Relaxed structures: P42/mnm TaO2(100) on Ibam Ti6Ge5(110)

7 cells of TaO2(100) on 2 of Ti6Ge5(110), with [013] along [1-1-1]; the film is strained by +1.3% and −3.3% in the plane and +0.7% along its normal. The learned potential PET-MAD placed the film on the substrate, for up to three pairs of terminations. DFT then relaxed up to 6 Å on each side of the interface, with the rest of the substrate held and the rest of the film rigid, and the same atoms of each slab alone.

The interface (40 Ge, 70 O, 35 Ta and 48 Ti atoms), relaxed in r2SCAN+rVV10:
193
Lattice="-2.6009 9.3046 0 -10.4038 0 0 0 0 40.32" pbc="T T F"
Ge -7.782 6.113 6.826
Ge -2.58 6.113 6.826
Ge -7.806 3.595 7.22
Ge -2.604 3.595 7.22
Ge -10.405 0.842 8.033
Ge -5.204 0.842 8.033
Ge -10.409 5.819 8.191
Ge -5.207 5.819 8.191
Ti -10.407 3.33 8.363
Ti -5.205 3.33 8.363
Ti -11.74 7.958 8.553
Ti -9.063 7.952 8.551
Ti -6.538 7.958 8.553
Ti -3.861 7.952 8.551
Ti -7.803 1.675 8.958
Ti -2.601 1.675 8.958
Ti -7.807 5.157 9.292
Ti -2.605 5.157 9.292
Ti -10.404 0.837 10.613
Ti -5.203 0.837 10.613
Ge -9.121 3.381 10.708
Ge -6.485 3.381 10.708
Ge -3.92 3.381 10.708
Ge -1.284 3.381 10.708
Ge -10.404 8.806 10.652
Ge -5.202 8.806 10.652
Ge -7.803 7.194 10.805
Ge -2.601 7.194 10.805
Ti -10.405 5.904 10.906
Ti -5.203 5.904 10.906
Ti -7.803 1.556 12.111
Ti -2.601 1.556 12.111
Ti -7.803 5.147 12.54
Ti -2.601 5.147 12.54
Ti -11.704 8.07 12.923
Ti -9.103 8.07 12.923
Ti -6.502 8.07 12.923
Ti -3.901 8.07 12.923
Ti -10.404 3.457 13.01
Ti -5.202 3.457 13.01
Ge -10.404 0.978 13.114
Ge -5.202 0.978 13.114
Ge -10.404 5.905 13.66
Ge -5.202 5.905 13.66
Ge -7.803 3.043 14.085
Ge -2.601 3.043 14.085
Ge -7.803 0.325 14.504
Ge -2.601 0.325 14.504
Ge -7.803 6.766 14.929
Ge -2.601 6.766 14.929
Ge -10.417 2.387 15.405
Ge -5.197 2.377 15.38
Ti -2.654 9.207 15.599
Ti -9.101 4.599 15.683
Ti -6.502 4.603 15.694
Ti -3.919 4.613 15.651
Ti -1.311 4.61 15.652
Ti -7.794 9.199 15.656
Ti -10.399 7.548 15.977
Ti -5.21 7.556 16.096
Ti -7.781 1.776 16.486
Ti -2.587 1.776 16.505
Ti -7.782 6.628 17.62
Ge -10.45 5.592 17.703
Ge -5.143 5.491 17.824
Ti -2.609 6.763 17.791
Ge -11.729 9.251 17.833
Ti -10.393 2.576 17.921
Ti -5.233 2.588 17.865
Ge -7.812 3.826 17.924
Ge -2.664 3.899 17.869
Ge -9.105 9.158 17.944
Ge -6.491 9.294 18.025
Ge -3.895 9.271 17.996
Ti -10.594 7.539 19.518
Ti -5.27 7.476 19.537
Ti -7.729 1.589 19.669
Ti -2.419 1.879 19.744
Ti -11.729 4.8 19.846
Ti -9.18 4.927 19.87
Ti -6.483 4.689 19.99
Ge -8.012 7.084 20.148
Ti -3.869 4.539 20.155
Ti -10.074 0.047 20.293
Ge -5.16 2.291 20.315
Ge -10.134 2.59 20.45
Ge -2.933 6.895 20.541
Ti -6.949 9.24 20.844
O -10.769 9.075 21.034
O -10.649 6.051 21.054
O -2.195 3.594 21.21
O -7.516 2.511 21.448
O -5.862 7.754 21.548
O -2.81 0.982 21.596
O -6.8 5.091 21.802
Ta -9.704 7.536 22.198
Ta -4.171 8.649 22.219
Ta -6.616 0.872 22.336
Ta -5.048 6.043 22.291
Ta -10.746 4.488 22.438
Ta -1.206 1.967 22.473
Ta -5.922 3.417 22.546
O -9.28 5.685 23.322
O -0.378 0.441 23.536
O -3.725 7.086 23.501
O -8.483 8.461 23.484
O -5.23 1.779 23.591
O -10.143 3.031 23.641
O -4.522 4.45 23.581
O -1.772 5.061 23.627
O -11.25 7.715 23.66
O -7.985 1.073 23.798
O -2.522 2.466 23.909
O -7.349 3.701 23.94
O -6.431 6.372 23.899
O -5.68 9.07 23.871
Ta -7.937 5.432 24.814
Ta -2.306 6.707 24.797
Ta -11.968 9.3 24.83
Ta -3.832 1.284 24.884
Ta -8.716 2.595 24.926
Ta -3.099 4.133 24.897
Ta -7.142 8.009 24.854
O -9.284 4.334 25.94
O -8.587 6.953 25.947
O -5.219 0.326 25.991
O -10.076 1.528 26.024
O -4.448 2.993 25.974
O -3.728 5.746 25.978
O -2.996 8.277 25.964
O -2.478 1.016 26.342
O -7.321 2.329 26.345
O -1.705 3.666 26.28
O -6.556 4.979 26.293
O -11.341 6.298 26.251
O -10.605 8.966 26.286
O -5.837 7.66 26.364
Ta -6.593 0.702 27.349
Ta -1.02 2.031 27.349
Ta -5.85 3.36 27.349
Ta -10.681 4.689 27.349
Ta -5.107 6.019 27.349
Ta -9.937 7.348 27.349
Ta -4.364 8.677 27.349
O -0.326 0.405 28.439
O -5.157 1.734 28.439
O -9.987 3.064 28.439
O -4.413 4.393 28.439
O -9.244 5.722 28.439
O -3.67 7.051 28.439
O -8.501 8.381 28.439
O -7.902 1.056 28.833
O -2.329 2.385 28.833
O -7.159 3.715 28.833
O -1.586 5.044 28.833
O -6.416 6.373 28.833
O -11.246 7.702 28.833
O -5.673 9.032 28.833
Ta -9.398 0.04 29.825
Ta -3.825 1.369 29.825
Ta -8.655 2.698 29.825
Ta -3.082 4.027 29.825
Ta -7.912 5.357 29.825
Ta -2.339 6.686 29.825
Ta -7.169 8.015 29.825
O -5.297 0.348 30.923
O -10.127 1.677 30.923
O -4.554 3.006 30.923
O -9.384 4.336 30.923
O -3.811 5.665 30.923
O -8.641 6.994 30.923
O -3.067 8.323 30.923
O -2.659 1.05 31.474
O -7.489 2.379 31.474
O -1.916 3.708 31.474
O -6.746 5.037 31.474
O -11.576 6.367 31.474
O -6.003 7.696 31.474
O -10.833 9.025 31.474
Ta -6.622 0.706 32.234
Ta -1.048 2.035 32.234
Ta -5.879 3.364 32.234
Ta -10.709 4.693 32.234
Ta -5.136 6.022 32.234
Ta -9.966 7.352 32.234
Ta -4.392 8.681 32.234
O -1.074 0.608 33.549
O -5.904 1.937 33.549
O -10.735 3.266 33.549
O -5.161 4.596 33.549
O -9.992 5.925 33.549
O -4.418 7.254 33.549
O -9.248 8.583 33.549

The strained slab of P42/mnm TaO2(100) alone (70 O and 35 Ta atoms), relaxed in r2SCAN+rVV10:
105
Lattice="-2.6009 9.3046 0 -10.4038 0 0 0 0 25.6" pbc="T T F"
O -6.103 2.131 6.513
O -10.924 3.154 6.507
O -4.491 7.271 6.456
O -10.904 6.143 6.841
O -10.184 8.862 6.859
O -2.526 0.964 7.004
O -6.562 5.026 6.967
Ta -5.168 6.068 7.802
Ta -4.466 8.622 7.824
Ta -6.524 0.86 7.881
Ta -1.142 1.988 7.918
Ta -10.721 4.487 7.88
Ta -5.975 3.416 7.957
Ta -10.095 7.374 7.995
O -8.474 8.361 8.736
O -0.334 0.325 8.8
O -4.396 4.417 8.796
O -9.255 5.697 8.786
O -5.062 1.768 8.879
O -9.933 3.003 8.893
O -3.664 7.045 8.899
O -7.961 1.054 9.214
O -1.67 5.036 9.197
O -7.303 3.737 9.339
O -6.456 6.367 9.301
O -11.38 7.708 9.301
O -5.73 9.021 9.319
O -2.414 2.381 9.357
Ta -7.181 7.984 10.35
Ta -9.418 0.099 10.362
Ta -3.852 1.3 10.391
Ta -8.688 2.607 10.398
Ta -3.095 4.045 10.353
Ta -7.924 5.423 10.359
Ta -2.428 6.595 10.363
O -5.332 0.336 11.38
O -10.191 1.648 11.406
O -4.557 2.973 11.383
O -9.376 4.325 11.369
O -3.862 5.638 11.41
O -8.689 6.99 11.382
O -3.07 8.295 11.39
O -2.529 1.002 11.81
O -7.341 2.329 11.791
O -1.789 3.669 11.789
O -6.636 4.984 11.792
O -11.431 6.312 11.766
O -5.891 7.646 11.806
O -10.715 8.958 11.775
Ta -6.646 0.694 12.848
Ta -1.073 2.023 12.848
Ta -5.903 3.352 12.848
Ta -10.734 4.681 12.848
Ta -5.16 6.011 12.848
Ta -9.99 7.34 12.848
Ta -4.417 8.669 12.848
O -0.379 0.397 13.937
O -5.21 1.726 13.937
O -10.04 3.056 13.937
O -4.466 4.385 13.937
O -9.297 5.714 13.937
O -3.723 7.043 13.937
O -8.554 8.373 13.937
O -7.955 1.048 14.331
O -2.382 2.377 14.331
O -7.212 3.707 14.331
O -1.639 5.036 14.331
O -6.469 6.365 14.331
O -11.299 7.694 14.331
O -5.726 9.024 14.331
Ta -9.451 0.032 15.324
Ta -3.878 1.361 15.324
Ta -8.708 2.69 15.324
Ta -3.135 4.019 15.324
Ta -7.965 5.349 15.324
Ta -2.392 6.678 15.324
Ta -7.222 8.007 15.324
O -5.35 0.34 16.422
O -10.18 1.669 16.422
O -4.607 2.998 16.422
O -9.437 4.328 16.422
O -3.864 5.657 16.422
O -8.694 6.986 16.422
O -3.121 8.315 16.422
O -2.712 1.042 16.972
O -7.542 2.371 16.972
O -1.969 3.7 16.972
O -6.799 5.029 16.972
O -11.629 6.359 16.972
O -6.056 7.688 16.972
O -10.886 9.017 16.972
Ta -6.675 0.698 17.733
Ta -1.101 2.027 17.733
Ta -5.932 3.356 17.733
Ta -10.762 4.685 17.733
Ta -5.189 6.014 17.733
Ta -10.019 7.344 17.733
Ta -4.446 8.673 17.733
O -1.127 0.6 19.048
O -5.958 1.929 19.048
O -10.788 3.258 19.048
O -5.214 4.588 19.048
O -10.045 5.917 19.048
O -4.471 7.246 19.048
O -9.302 8.575 19.048

The interface (40 Ge, 70 O, 35 Ta and 48 Ti atoms), relaxed in r2SCAN+rVV10:
193
Lattice="-2.6009 9.3046 0 -10.4038 0 0 0 0 40.32" pbc="T T F"
Ge -10.408 4.234 7.04
Ge -5.206 4.234 7.04
Ge -10.406 9.175 7.173
Ge -5.205 9.175 7.173
Ti -10.406 6.702 7.557
Ti -5.204 6.702 7.557
Ti -9.121 2.038 7.733
Ti -6.488 2.035 7.733
Ti -3.919 2.038 7.733
Ti -1.286 2.035 7.733
Ti -7.806 4.933 8.216
Ti -2.604 4.933 8.216
Ti -7.804 8.552 8.188
Ti -2.602 8.552 8.188
Ti -10.403 4.193 9.709
Ti -5.202 4.193 9.709
Ge -7.806 2.838 9.824
Ge -2.604 2.838 9.824
Ge -11.717 6.789 9.791
Ge -9.092 6.791 9.792
Ge -6.515 6.789 9.791
Ge -3.89 6.791 9.792
Ge -10.405 1.181 9.914
Ge -5.203 1.181 9.914
Ti -10.406 9.277 10.018
Ti -5.204 9.277 10.018
Ti -7.804 4.933 11.213
Ti -2.602 4.933 11.213
Ti -7.802 8.495 11.661
Ti -2.6 8.495 11.661
Ti -9.109 2.115 12.04
Ti -6.498 2.115 12.039
Ti -3.907 2.115 12.04
Ti -1.296 2.115 12.039
Ti -10.404 6.824 12.115
Ti -5.202 6.824 12.115
Ge -10.404 4.345 12.22
Ge -5.202 4.345 12.22
Ge -10.404 9.273 12.765
Ge -5.202 9.273 12.765
Ge -7.803 6.41 13.19
Ge -2.601 6.41 13.19
Ge -7.803 3.692 13.609
Ge -2.601 3.692 13.609
Ge -10.404 0.829 14.034
Ge -5.202 0.829 14.034
Ge -10.404 5.757 14.58
Ge -5.202 5.757 14.58
Ti -10.404 3.278 14.685
Ti -5.202 3.278 14.685
Ti -11.704 7.969 14.771
Ti -9.103 7.969 14.771
Ti -6.502 7.969 14.771
Ti -3.901 7.969 14.771
Ti -7.803 1.588 15.154
Ti -2.601 1.588 15.154
Ti -7.808 5.177 15.608
Ti -2.609 5.221 15.612
Ti -5.176 0.688 16.602
Ti -10.388 0.852 16.694
Ge -10.428 8.725 16.903
Ge -5.146 8.834 16.923
Ge -9.108 3.345 17.009
Ge -6.484 3.364 17.039
Ge -3.937 3.388 17.02
Ge -1.29 3.42 16.987
Ti -5.203 5.977 17.071
Ge -7.794 7.217 17.096
Ge -2.628 7.327 17.062
Ti -10.356 5.895 17.217
Ti -7.763 1.481 18.311
Ti -2.584 1.664 18.369
Ti -2.663 5.233 18.772
Ti -7.85 4.874 18.975
Ge -5.234 1.088 19.056
Ge -10.269 0.935 19.221
Ti -9.114 8.107 19.211
Ti -6.524 8.242 19.218
Ti -11.762 7.981 19.256
Ti -3.939 8.14 19.331
Ti -10.56 3.339 19.468
Ge -5.285 5.962 19.605
Ti -5.386 3.456 19.936
Ge -10.35 5.826 19.907
Ge -7.949 2.619 20.413
Ge -2.714 3.274 20.394
O -2.676 6.963 20.585
Ge -2.933 0.782 20.726
O -7.701 7.737 20.691
Ge -7.803 0.146 20.892
O -7.92 5.352 20.948
O -1.254 0.233 21.415
O -10.802 3.101 21.427
O -5.736 1.94 21.513
O -5.266 4.288 21.722
Ta -5.159 0.057 21.996
Ta -9.885 1.362 22.023
Ta -3.666 5.441 21.975
Ta -9.194 4.104 22.066
Ta -8.576 6.737 22.164
Ta -2.905 8.074 22.309
Ta -4.239 2.704 22.465
O -2.191 6.381 23.144
O -7.156 7.751 23.231
O -8.647 2.496 23.323
O -3.06 4.023 23.436
O -7.936 5.193 23.39
O -3.922 0.997 23.49
O -5.017 5.862 23.539
O -10.03 7.162 23.47
O -12.061 9.105 23.456
O -6.527 0.457 23.586
O -0.904 1.752 23.591
O -10.586 4.467 23.619
O -4.314 8.415 23.665
O -5.698 3.095 23.905
Ta -7.248 2.048 24.634
Ta -1.608 3.383 24.626
Ta -6.46 4.817 24.622
Ta -11.29 6.046 24.644
Ta -5.755 7.371 24.64
Ta -2.348 0.817 24.668
Ta -10.52 8.768 24.672
O -11.97 7.649 25.745
O -8.592 1.041 25.814
O -3.017 2.378 25.797
O -7.82 3.701 25.77
O -2.245 5.064 25.781
O -7.109 6.376 25.803
O -6.357 9.002 25.803
O -9.886 5.708 26.039
O -1.028 0.377 26.112
O -10.68 3.061 26.106
O -5.1 4.405 26.135
O -4.36 7.03 26.099
O -9.199 8.346 26.104
O -5.87 1.703 26.155
Ta -5.145 0.09 27.141
Ta -9.975 1.419 27.141
Ta -4.402 2.748 27.141
Ta -9.232 4.078 27.141
Ta -3.659 5.407 27.141
Ta -8.489 6.736 27.141
Ta -2.916 8.065 27.141
O -3.708 1.123 28.231
O -8.539 2.452 28.231
O -2.965 3.781 28.231
O -7.795 5.11 28.231
O -2.222 6.44 28.231
O -7.052 7.769 28.231
O -11.883 9.098 28.231
O -6.454 0.445 28.625
O -0.881 1.774 28.625
O -5.711 3.103 28.625
O -10.541 4.432 28.625
O -4.968 5.761 28.625
O -9.798 7.091 28.625
O -4.225 8.42 28.625
Ta -2.377 0.757 29.617
Ta -7.207 2.086 29.617
Ta -1.633 3.416 29.617
Ta -6.464 4.745 29.617
Ta -11.294 6.074 29.617
Ta -5.721 7.403 29.617
Ta -10.551 8.732 29.617
O -8.679 1.066 30.715
O -3.106 2.395 30.715
O -7.936 3.724 30.715
O -2.362 5.053 30.715
O -7.193 6.383 30.715
O -12.023 7.712 30.715
O -6.449 9.041 30.715
O -1.21 0.438 31.266
O -6.041 1.767 31.266
O -10.871 3.096 31.266
O -5.298 4.426 31.266
O -10.128 5.755 31.266
O -4.555 7.084 31.266
O -9.385 8.413 31.266
Ta -5.173 0.094 32.026
Ta -10.004 1.423 32.026
Ta -4.43 2.752 32.026
Ta -9.261 4.082 32.026
Ta -3.687 5.411 32.026
Ta -8.518 6.74 32.026
Ta -2.944 8.069 32.026
O -4.456 1.325 33.341
O -9.287 2.655 33.341
O -3.713 3.984 33.341
O -8.543 5.313 33.341
O -2.97 6.642 33.341
O -7.8 7.971 33.341
O -12.631 9.301 33.341

The interface (40 Ge, 70 O, 35 Ta and 48 Ti atoms), relaxed in r2SCAN+rVV10:
193
Lattice="-2.6009 9.3046 0 -10.4038 0 0 0 0 40.32" pbc="T T F"
Ge -7.802 3.385 6.777
Ge -2.6 3.385 6.777
Ge -10.404 0.834 7.473
Ge -5.202 0.834 7.473
Ti -10.405 3.355 7.738
Ti -5.203 3.355 7.738
Ge -10.406 5.858 7.668
Ge -5.204 5.858 7.668
Ti -11.725 7.99 8.092
Ti -9.085 7.989 8.092
Ti -6.523 7.99 8.092
Ti -3.883 7.989 8.092
Ti -7.803 1.535 8.492
Ti -2.601 1.535 8.492
Ti -7.805 5.205 8.517
Ti -2.603 5.205 8.517
Ti -10.405 0.85 10.071
Ti -5.203 0.85 10.071
Ge -9.111 3.415 10.118
Ge -6.494 3.414 10.117
Ge -3.909 3.415 10.118
Ge -1.292 3.414 10.117
Ge -10.406 8.794 10.172
Ge -5.204 8.794 10.172
Ge -7.803 7.127 10.267
Ge -2.601 7.127 10.267
Ti -10.405 5.899 10.382
Ti -5.203 5.899 10.382
Ti -7.803 1.589 11.552
Ti -2.601 1.589 11.552
Ti -7.804 5.115 11.99
Ti -2.602 5.115 11.99
Ti -11.704 8.07 12.374
Ti -9.103 8.07 12.374
Ti -6.502 8.07 12.374
Ti -3.901 8.07 12.374
Ti -10.404 3.457 12.461
Ti -5.202 3.457 12.461
Ge -10.404 0.978 12.565
Ge -5.202 0.978 12.565
Ge -10.404 5.905 13.111
Ge -5.202 5.905 13.111
Ge -7.803 3.043 13.536
Ge -2.601 3.043 13.536
Ge -7.803 0.325 13.955
Ge -2.601 0.325 13.955
Ge -7.803 6.766 14.38
Ge -2.601 6.766 14.38
Ge -10.404 2.389 14.926
Ge -5.202 2.389 14.926
Ti -7.803 9.215 15.03
Ti -2.601 9.215 15.03
Ti -9.103 4.602 15.117
Ti -6.502 4.602 15.117
Ti -3.901 4.602 15.117
Ti -1.3 4.602 15.117
Ti -10.4 7.494 15.462
Ti -5.209 7.531 15.452
Ti -7.787 1.801 15.955
Ti -2.588 1.849 15.959
Ti -2.627 6.589 16.956
Ti -7.852 6.807 17.136
Ge -5.252 5.519 17.211
Ge -10.403 5.519 17.34
Ge -9.074 9.175 17.348
Ge -6.468 9.278 17.315
Ge -3.859 9.269 17.308
Ti -10.355 2.477 17.409
Ti -5.241 2.499 17.439
Ge -7.833 3.965 17.379
Ge -11.705 9.159 17.384
Ge -2.699 3.892 17.542
Ti -7.799 1.697 18.738
Ti -5.062 7.592 18.817
Ti -10.358 7.478 19.118
Ge -2.588 7.213 19.396
Ge -6.941 6.029 19.47
Ti -9.121 4.552 19.619
Ti -4.17 5.026 19.61
Ti -7.611 9.227 19.634
Ti -3.093 2.123 19.824
Ge -10.935 2.643 19.807
Ti -1.461 4.952 19.775
Ge -5.668 2.79 19.958
Ti -10.101 0.289 20.162
Ge -7.441 0.214 20.697
Ge -5.144 8.902 20.923
O -2.781 5.079 21.33
O -8.491 3.896 21.433
O -7.084 9.065 21.564
O -3.382 2.196 21.685
O -7.725 6.552 21.735
O -2.612 8.123 21.795
O -9.839 1.133 21.881
Ti -6.844 4.855 21.88
Ta -3.864 6.677 22.15
Ta -4.346 3.923 22.181
Ta -9.571 5.661 22.193
Ta -5.341 1.482 22.29
Ta -10.139 3.057 22.285
Ta -8.727 8.129 22.404
Ta -0.86 0.218 23.009
O -6.128 3.231 23.194
O -5.386 5.694 23.168
O -1.165 2.115 23.399
O -10.896 4.579 23.355
O -10.21 7.199 23.433
O -6.743 0.491 23.568
O -8.05 5.128 23.69
O -2.519 6.374 23.736
O -4.453 7.988 23.721
O -8.819 2.501 23.777
O -4.206 1.186 23.909
O -3.287 3.799 23.912
O -7.389 7.817 23.95
O -12.294 9.163 24.148
Ta -2.603 2.058 24.805
Ta -7.393 3.496 24.822
Ta -1.828 4.846 24.847
Ta -6.632 6.177 24.831
Ta -5.873 8.86 24.841
Ta -8.093 0.9 24.859
Ta -11.525 7.394 24.862
O -6.669 1.933 25.938
O -1.138 3.182 25.919
O -5.905 4.54 25.863
O -10.779 5.831 25.943
O -10.088 8.516 25.944
O -1.837 0.561 26.002
O -5.298 7.125 26.013
O -3.881 2.519 26.349
O -8.725 3.876 26.263
O -3.144 5.199 26.326
O -7.994 6.487 26.26
O -9.415 1.215 26.393
O -2.414 7.826 26.353
O -7.211 9.171 26.372
Ta -0.52 0.171 27.337
Ta -5.351 1.501 27.337
Ta -10.181 2.83 27.337
Ta -4.608 4.159 27.337
Ta -9.438 5.488 27.337
Ta -3.865 6.818 27.337
Ta -8.695 8.147 27.337
O -6.788 0.468 28.426
O -1.214 1.797 28.426
O -6.044 3.126 28.426
O -10.875 4.456 28.426
O -5.301 5.785 28.426
O -10.132 7.114 28.426
O -4.558 8.443 28.426
O -4.042 1.146 28.82
O -8.872 2.475 28.82
O -3.299 3.805 28.82
O -8.129 5.134 28.82
O -2.555 6.463 28.82
O -7.386 7.792 28.82
O -12.216 9.122 28.82
Ta -8.119 0.834 29.813
Ta -2.546 2.163 29.813
Ta -7.376 3.492 29.813
Ta -1.803 4.821 29.813
Ta -6.633 6.151 29.813
Ta -11.463 7.48 29.813
Ta -5.89 8.809 29.813
O -1.817 0.525 30.911
O -6.647 1.854 30.911
O -1.074 3.184 30.911
O -5.904 4.513 30.911
O -10.734 5.842 30.911
O -5.161 7.171 30.911
O -9.991 8.501 30.911
O -9.285 1.153 31.462
O -3.712 2.482 31.462
O -8.542 3.811 31.462
O -2.969 5.14 31.462
O -7.799 6.47 31.462
O -2.226 7.799 31.462
O -7.056 9.128 31.462
Ta -0.492 0.168 32.222
Ta -5.322 1.497 32.222
Ta -10.152 2.826 32.222
Ta -4.579 4.155 32.222
Ta -9.409 5.485 32.222
Ta -3.836 6.814 32.222
Ta -8.666 8.143 32.222
O -6.04 0.265 33.537
O -0.466 1.595 33.537
O -5.296 2.924 33.537
O -10.127 4.253 33.537
O -4.553 5.582 33.537
O -9.384 6.912 33.537
O -3.81 8.241 33.537
